Relaxed structures from a DFT study of Ti on Si's site in GeSi3 (P-4m2)

They can include metastable forms and reference structures, such as a clean host or a free molecule. Learned potentials proposed many of the starting structures, and made any amorphous part.

A periodic cell (Ge12Si35Ti, charge -4), relaxed in DD-RSH-CAM:
48
Lattice="-3.8855 -7.7711 -5.4926 3.8855 -7.7711 5.4926 -7.7711 3.8855 5.4926" pbc="T T T"
Si -5.666 -5.86 -2.861
Si -2.119 -5.818 -2.881
Si -1.95 -9.738 -2.721
Si -5.824 -7.718 -1.459
Si -1.971 -7.72 -1.508
Si -1.858 -11.726 -1.408
Si -5.901 -4.008 -1.36
Si -1.887 -3.925 -1.409
Ge -3.872 -7.818 -0.032
Ge -7.85 -3.851 -0.004
Ge 0.041 -15.195 0.067
Ge -3.865 -3.945 0.07
Ge 0.013 -3.848 0.05
Ge -0.035 -12.308 0.17
Si -0.011 -9.704 1.336
Si 0.025 -1.785 1.339
Si -3.847 -9.767 1.368
Si -3.9 -5.9 1.402
Si -0.007 -5.896 1.374
Si -7.786 -5.84 1.383
Si -7.846 -1.923 1.445
Si -3.873 -1.944 1.387
Ti -0.013 -11.728 2.655
Si -5.796 -9.724 2.706
Si -1.944 -5.863 2.741
Si 1.92 -5.878 2.731
Si -5.838 -1.942 2.716
Si -1.904 -1.908 2.722
Si -1.929 -9.718 2.779
Si 1.94 -9.705 2.752
Si -5.844 -5.909 2.754
Si -5.901 -11.679 4.014
Si -5.809 -3.916 4.026
Si -1.913 -3.877 4.011
Si -5.952 -7.843 4.126
Si -1.949 -7.8 4.1
Si 2.034 -7.798 4.08
Si -5.83 -0.008 4.061
Ge -7.794 -3.916 5.397
Ge -3.929 -7.792 5.476
Ge 0.045 -7.797 5.454
Ge 0.038 -3.951 5.456
Ge -3.857 -3.913 5.454
Ge -3.87 -0.028 5.476
Si 0.07 -5.887 6.905
Si -3.913 -5.84 6.877
Si -3.892 -1.976 6.882
Si -1.924 -5.851 8.182

A periodic cell (Ge12Si35Ti, charge -3, net moment 1 μB), relaxed in DD-RSH-CAM:
48
Lattice="-3.8855 -7.7711 -5.4926 3.8855 -7.7711 5.4926 -7.7711 3.8855 5.4926" pbc="T T T"
Si -5.689 -5.822 -2.851
Si -2.118 -5.843 -2.883
Si -1.946 -9.746 -2.715
Si -5.832 -7.722 -1.46
Si -1.952 -7.728 -1.493
Si -1.866 -11.734 -1.405
Si -5.929 -3.969 -1.359
Si -1.879 -3.943 -1.409
Ge -3.871 -7.809 -0.038
Ge -7.852 -3.851 0.026
Ge -3.887 -3.934 0.044
Ge 0.012 -3.825 0.046
Ge -0.041 -12.305 0.155
Si -0.007 -9.701 1.338
Si -3.861 -9.766 1.362
Si -3.896 -5.884 1.398
Si 0.004 -5.859 1.376
Si -7.789 -5.848 1.391
Si -3.873 -1.947 1.382
Si 0.024 -1.783 1.358
Si -7.845 -1.92 1.454
Ti -0.006 -11.739 2.641
Si -5.799 -9.747 2.707
Si -5.844 -5.903 2.75
Si -1.939 -5.854 2.735
Si 1.929 -5.88 2.728
Si -5.839 -1.965 2.715
Si -1.91 -1.917 2.72
Si -1.944 -9.728 2.766
Si 1.945 -9.707 2.754
Si -5.873 -11.695 4.024
Si -5.8 -3.925 4.041
Si -1.909 -3.88 4.03
Si -5.958 -7.855 4.109
Si -1.949 -7.796 4.096
Si 2.051 -7.805 4.087
Si -5.843 -0.016 4.054
Ge 0.053 -7.791 5.449
Ge -7.782 -3.887 5.414
Ge -7.701 -11.308 5.547
Ge -3.937 -7.801 5.462
Ge -3.853 -3.917 5.466
Ge 0.04 -3.947 5.457
Ge -3.884 -0.029 5.467
Si -3.912 -5.861 6.877
Si 0.061 -5.875 6.901
Si -3.887 -1.973 6.881
Si -1.925 -5.857 8.178
